Relaxed structures from a DFT study of a vacancy of C next to a vacancy of C in C (Fd-3m)

They can include metastable forms, forms that only their symmetry keeps from distorting, and reference structures, such as a clean host or a free molecule. Many lattices were held, and may come from another functional. Learned potentials proposed many of the starting structures, and made any amorphous part.

A supercell with the defect (214 C atoms, net moment 2 μB), relaxed in HSE06:
214
Lattice="0 0 10.6793 0 -10.6793 0 10.6793 0 0" pbc="T T T"
C 0.447 -10.239 0.442
C 4.005 -10.238 0.441
C 7.565 -10.235 0.444
C 2.224 -8.454 0.444
C 5.784 -8.455 0.445
C 9.346 -8.455 0.444
C 0.447 -6.671 0.444
C 4.004 -6.673 0.447
C 7.564 -6.676 0.445
C 2.227 -4.887 0.446
C 5.786 -4.893 0.447
C 9.344 -4.895 0.445
C 0.452 -3.123 0.436
C 4.003 -3.115 0.446
C 7.565 -3.116 0.445
C 2.231 -1.364 0.421
C 5.784 -1.334 0.442
C 9.346 -1.337 0.444
C 3.113 -9.348 1.331
C 6.674 -9.346 1.334
C 10.235 -9.346 1.334
C 1.335 -7.564 1.335
C 4.895 -7.566 1.335
C 8.455 -7.565 1.335
C 3.116 -5.791 1.346
C 6.676 -5.786 1.336
C 10.235 -5.784 1.335
C 1.337 -4.006 1.338
C 4.905 -4.004 1.346
C 8.454 -4.006 1.335
C 3.117 -2.229 1.334
C 6.674 -2.227 1.333
C 10.231 -2.225 1.339
C 1.335 -0.449 1.331
C 4.893 -0.448 1.331
C 8.454 -0.445 1.334
C 2.227 -10.239 2.221
C 5.784 -10.235 2.223
C 9.345 -10.235 2.223
C 0.445 -8.455 2.223
C 4.005 -8.456 2.224
C 7.565 -8.455 2.224
C 2.225 -6.676 2.229
C 5.785 -6.675 2.225
C 9.345 -6.675 2.225
C 0.446 -4.894 2.226
C 4.007 -4.894 2.229
C 7.565 -4.895 2.225
C 2.226 -3.115 2.225
C 5.789 -3.114 2.23
C 9.345 -3.116 2.226
C 0.447 -1.338 2.223
C 4.004 -1.337 2.223
C 7.565 -1.335 2.223
C 1.335 -9.345 3.113
C 4.894 -9.346 3.114
C 8.455 -9.345 3.114
C 3.115 -7.566 3.115
C 6.675 -7.565 3.115
C 10.235 -7.565 3.114
C 1.336 -5.784 3.118
C 4.896 -5.785 3.117
C 8.455 -5.785 3.115
C 3.116 -4.004 3.118
C 6.677 -4.005 3.117
C 10.236 -4.005 3.117
C 1.337 -2.225 3.116
C 4.895 -2.225 3.116
C 8.455 -2.225 3.114
C 3.115 -0.446 3.115
C 6.674 -0.445 3.114
C 10.235 -0.445 3.114
C 0.445 -10.234 4.003
C 4.005 -10.235 4.005
C 7.564 -10.234 4.004
C 2.225 -8.454 4.003
C 5.785 -8.455 4.004
C 9.345 -8.454 4.004
C 0.445 -6.674 4.005
C 4.006 -6.675 4.005
C 7.565 -6.675 4.005
C 2.226 -4.892 4.009
C 5.786 -4.895 4.006
C 9.345 -4.895 4.005
C 0.448 -3.113 4.008
C 4.005 -3.114 4.008
C 7.567 -3.115 4.003
C 2.226 -1.335 4.007
C 5.784 -1.335 4.005
C 9.346 -1.334 4.003
C 3.115 -9.34 4.893
C 6.674 -9.345 4.894
C 10.235 -9.344 4.894
C 1.334 -7.564 4.894
C 4.895 -7.564 4.895
C 8.455 -7.564 4.894
C 3.115 -5.784 4.896
C 6.674 -5.785 4.896
C 10.235 -5.784 4.894
C 1.339 -4 4.902
C 4.896 -4.004 4.897
C 8.454 -4.005 4.892
C 3.116 -2.223 4.901
C 6.679 -2.225 4.891
C 10.235 -2.224 4.895
C 1.336 -0.443 4.896
C 4.893 -0.446 4.899
C 8.455 -0.444 4.894
C 2.224 -10.224 5.779
C 5.784 -10.234 5.785
C 9.344 -10.233 5.784
C 0.444 -8.452 5.784
C 4.004 -8.452 5.785
C 7.564 -8.454 5.784
C 2.225 -6.673 5.785
C 5.784 -6.675 5.785
C 9.345 -6.674 5.784
C 0.445 -4.891 5.785
C 4.006 -4.896 5.787
C 7.566 -4.895 5.784
C 2.232 -3.107 5.798
C 5.796 -3.115 5.777
C 9.341 -3.114 5.781
C 0.444 -1.331 5.786
C 4.003 -1.337 5.792
C 7.566 -1.334 5.783
C 1.333 -9.34 6.675
C 4.894 -9.343 6.675
C 8.454 -9.344 6.674
C 3.114 -7.56 6.677
C 6.674 -7.564 6.674
C 10.234 -7.563 6.674
C 1.334 -5.782 6.674
C 4.895 -5.784 6.678
C 8.454 -5.785 6.674
C 3.116 -3.987 6.696
C 6.677 -4.006 6.675
C 10.225 -4.002 6.665
C 1.351 -2.224 6.698
C 4.898 -2.227 6.68
C 8.454 -2.224 6.673
C 3.113 -0.444 6.683
C 6.675 -0.445 6.674
C 10.233 -0.443 6.676
C 4.095 -3.175 7.51
C 2.166 -1.248 7.518
C 0.435 -10.224 7.566
C 4.003 -10.231 7.563
C 7.565 -10.234 7.563
C 2.224 -8.451 7.565
C 5.783 -8.452 7.564
C 9.342 -8.452 7.564
C 0.444 -6.672 7.565
C 4.001 -6.667 7.569
C 7.566 -6.677 7.564
C 2.223 -4.872 7.583
C 5.794 -4.904 7.567
C 9.342 -4.894 7.563
C 0.443 -3.114 7.569
C 7.566 -3.115 7.564
C 5.788 -1.336 7.562
C 9.344 -1.335 7.565
C 1.245 -4.058 8.396
C 4.887 -0.453 8.446
C 3.114 -9.344 8.454
C 6.674 -9.343 8.453
C 10.231 -9.339 8.455
C 1.335 -7.561 8.456
C 4.892 -7.562 8.456
C 8.452 -7.566 8.454
C 3.108 -5.771 8.462
C 6.679 -5.789 8.455
C 10.224 -5.792 8.454
C 4.897 -4.001 8.454
C 8.454 -4.005 8.454
C 6.675 -2.225 8.454
C 10.233 -2.228 8.453
C 1.337 -0.444 8.455
C 8.454 -0.445 8.453
C 2.223 -10.235 9.341
C 5.789 -10.23 9.344
C 9.345 -10.236 9.342
C 0.445 -8.453 9.345
C 4.003 -8.453 9.344
C 7.564 -8.455 9.344
C 2.224 -6.668 9.346
C 5.784 -6.674 9.345
C 9.34 -6.678 9.345
C 0.442 -4.889 9.343
C 3.989 -4.872 9.345
C 7.565 -4.896 9.345
C 5.785 -3.116 9.341
C 9.344 -3.115 9.344
C 0.461 -1.358 9.335
C 7.565 -1.336 9.343
C 4.052 -1.289 9.363
C 1.336 -9.345 10.233
C 4.893 -9.346 10.231
C 8.455 -9.345 10.234
C 3.114 -7.562 10.235
C 6.674 -7.566 10.235
C 10.235 -7.564 10.234
C 1.337 -5.777 10.232
C 4.897 -5.784 10.238
C 8.453 -5.786 10.235
C 6.674 -4.004 10.234
C 10.231 -4.007 10.233
C 4.878 -2.234 10.211
C 8.454 -2.226 10.233
C 3.108 -0.468 10.205
C 6.673 -0.446 10.232
C 10.234 -0.448 10.235
C 3.176 -4.053 10.322
C 1.287 -2.206 10.279

A supercell with the defect (214 C atoms), relaxed in HSE06:
214
Lattice="0 0 10.6793 0 -10.6793 0 10.6793 0 0" pbc="T T T"
C 0.448 -10.232 0.447
C 4.008 -10.234 0.445
C 7.566 -10.228 0.44
C 5.781 -8.452 0.449
C 9.349 -8.45 0.448
C 4.005 -6.672 0.445
C 7.566 -6.671 0.45
C 2.226 -4.894 0.447
C 5.785 -4.894 0.444
C 0.445 -3.115 0.445
C 4.006 -3.114 0.445
C 7.566 -3.113 0.442
C 2.226 -1.334 0.445
C 5.787 -1.332 0.442
C 9.345 -1.332 0.442
C 2.233 -8.454 0.452
C 0.457 -6.675 0.46
C 9.345 -4.888 0.456
C 3.119 -9.345 1.337
C 6.677 -9.341 1.331
C 10.235 -9.344 1.335
C 1.342 -7.565 1.343
C 4.894 -7.562 1.335
C 8.455 -7.563 1.335
C 3.115 -5.784 1.336
C 6.675 -5.783 1.335
C 10.236 -5.784 1.34
C 1.335 -4.005 1.336
C 4.895 -4.004 1.334
C 8.454 -4.002 1.338
C 3.116 -2.225 1.335
C 6.676 -2.224 1.331
C 10.235 -2.225 1.334
C 1.337 -0.446 1.336
C 4.897 -0.444 1.332
C 8.457 -0.441 1.33
C 2.226 -10.235 2.225
C 5.785 -10.234 2.222
C 9.346 -10.234 2.224
C 0.446 -8.455 2.227
C 4.005 -8.454 2.225
C 7.565 -8.453 2.224
C 2.227 -6.674 2.229
C 5.784 -6.672 2.225
C 9.345 -6.674 2.228
C 0.445 -4.894 2.229
C 4.004 -4.894 2.225
C 7.564 -4.893 2.226
C 2.225 -3.115 2.226
C 5.785 -3.114 2.224
C 9.344 -3.114 2.227
C 0.446 -1.336 2.225
C 4.005 -1.334 2.224
C 7.565 -1.334 2.221
C 1.335 -9.347 3.115
C 4.893 -9.345 3.11
C 8.454 -9.345 3.112
C 3.115 -7.565 3.114
C 6.673 -7.564 3.112
C 10.233 -7.566 3.115
C 1.334 -5.785 3.118
C 4.893 -5.784 3.114
C 8.453 -5.785 3.116
C 3.114 -4.005 3.115
C 6.674 -4.004 3.114
C 10.234 -4.006 3.118
C 1.334 -2.226 3.116
C 4.895 -2.225 3.114
C 8.454 -2.226 3.113
C 3.115 -0.446 3.114
C 6.674 -0.446 3.11
C 10.235 -0.447 3.113
C 0.445 -10.236 4.004
C 4.004 -10.235 4.003
C 7.562 -10.235 3.999
C 2.225 -8.457 4.004
C 5.778 -8.454 3.997
C 9.343 -8.456 4.004
C 0.443 -6.678 4.008
C 4 -6.674 4.003
C 7.564 -6.675 4.004
C 2.222 -4.895 4.007
C 5.783 -4.894 4.004
C 9.341 -4.899 4.009
C 0.444 -3.116 4.008
C 4.004 -3.115 4.005
C 7.563 -3.115 4.005
C 2.224 -1.336 4.005
C 5.784 -1.334 4.003
C 9.344 -1.338 4.002
C 3.115 -9.347 4.894
C 6.662 -9.344 4.879
C 10.233 -9.348 4.89
C 1.339 -7.567 4.89
C 4.886 -7.565 4.887
C 8.45 -7.57 4.892
C 3.112 -5.785 4.895
C 6.671 -5.787 4.893
C 10.233 -5.791 4.899
C 1.332 -4.008 4.897
C 4.893 -4.005 4.894
C 8.453 -4.008 4.897
C 3.113 -2.226 4.895
C 6.674 -2.225 4.894
C 10.233 -2.226 4.897
C 8.453 -0.452 4.883
C 1.334 -0.446 4.895
C 4.894 -0.446 4.893
C 2.225 -10.236 5.785
C 5.783 -10.232 5.781
C 9.341 -10.226 5.781
C 0.438 -8.467 5.791
C 4.002 -8.455 5.783
C 7.557 -8.453 5.775
C 2.221 -6.678 5.787
C 5.769 -6.675 5.772
C 9.333 -6.707 5.805
C 0.439 -4.902 5.79
C 4 -4.894 5.784
C 7.561 -4.899 5.784
C 2.221 -3.116 5.786
C 5.784 -3.115 5.784
C 9.342 -3.119 5.788
C 0.442 -1.332 5.788
C 4.004 -1.336 5.784
C 7.565 -1.333 5.784
C 8.392 -9.388 6.579
C 10.284 -7.551 6.625
C 1.339 -9.348 6.676
C 4.894 -9.344 6.673
C 3.114 -7.566 6.675
C 6.665 -7.566 6.667
C 1.33 -5.791 6.676
C 4.889 -5.784 6.672
C 8.449 -5.815 6.695
C 3.111 -4.006 6.674
C 6.674 -4.007 6.675
C 10.228 -4.015 6.681
C 1.332 -2.227 6.676
C 4.895 -2.225 6.673
C 8.455 -2.224 6.676
C 3.116 -0.447 6.674
C 6.674 -0.441 6.67
C 10.231 -0.436 6.677
C 7.47 -6.631 7.503
C 0.448 -10.226 7.568
C 4.006 -10.234 7.563
C 7.585 -10.204 7.559
C 2.225 -8.456 7.566
C 5.782 -8.449 7.56
C 0.424 -6.707 7.575
C 4.002 -6.674 7.564
C 2.22 -4.898 7.568
C 5.773 -4.888 7.563
C 9.335 -4.913 7.574
C 0.441 -3.119 7.567
C 4.003 -3.114 7.565
C 7.566 -3.116 7.565
C 2.228 -1.338 7.565
C 5.787 -1.332 7.564
C 9.345 -1.328 7.563
C 6.695 -9.312 8.443
C 8.464 -0.427 8.445
C 10.329 -9.388 8.516
C 3.118 -9.345 8.454
C 1.337 -7.57 8.459
C 4.894 -7.563 8.453
C 3.113 -5.785 8.456
C 6.671 -5.794 8.451
C 10.213 -5.815 8.459
C 1.332 -4.008 8.455
C 4.892 -4.001 8.454
C 8.453 -4.012 8.455
C 3.117 -2.226 8.454
C 6.678 -2.221 8.452
C 10.233 -2.224 8.454
C 1.346 -0.452 8.455
C 4.899 -0.441 8.451
C 2.23 -10.235 9.347
C 5.789 -10.228 9.343
C 9.349 -10.204 9.323
C 4.006 -8.453 9.344
C 2.225 -6.675 9.345
C 5.78 -6.671 9.343
C 0.445 -4.9 9.348
C 4.003 -4.893 9.345
C 7.568 -4.904 9.341
C 2.224 -3.115 9.346
C 5.787 -3.113 9.343
C 9.344 -3.116 9.343
C 0.446 -1.333 9.344
C 4.008 -1.334 9.344
C 7.571 -1.325 9.338
C 0.455 -8.453 9.351
C 7.516 -8.467 9.393
C 9.405 -6.632 9.439
C 1.35 -9.344 10.247
C 4.898 -9.341 10.232
C 8.466 -9.312 10.214
C 3.117 -7.564 10.236
C 6.681 -7.552 10.227
C 10.241 -7.566 10.244
C 1.337 -5.787 10.238
C 4.894 -5.783 10.234
C 8.457 -5.794 10.238
C 3.115 -4.004 10.235
C 6.677 -4.008 10.231
C 10.233 -4.007 10.235
C 1.335 -2.225 10.235
C 4.898 -2.224 10.233
C 8.456 -2.221 10.23
C 3.119 -0.446 10.234
C 6.68 -0.438 10.229
C 10.238 -0.441 10.235
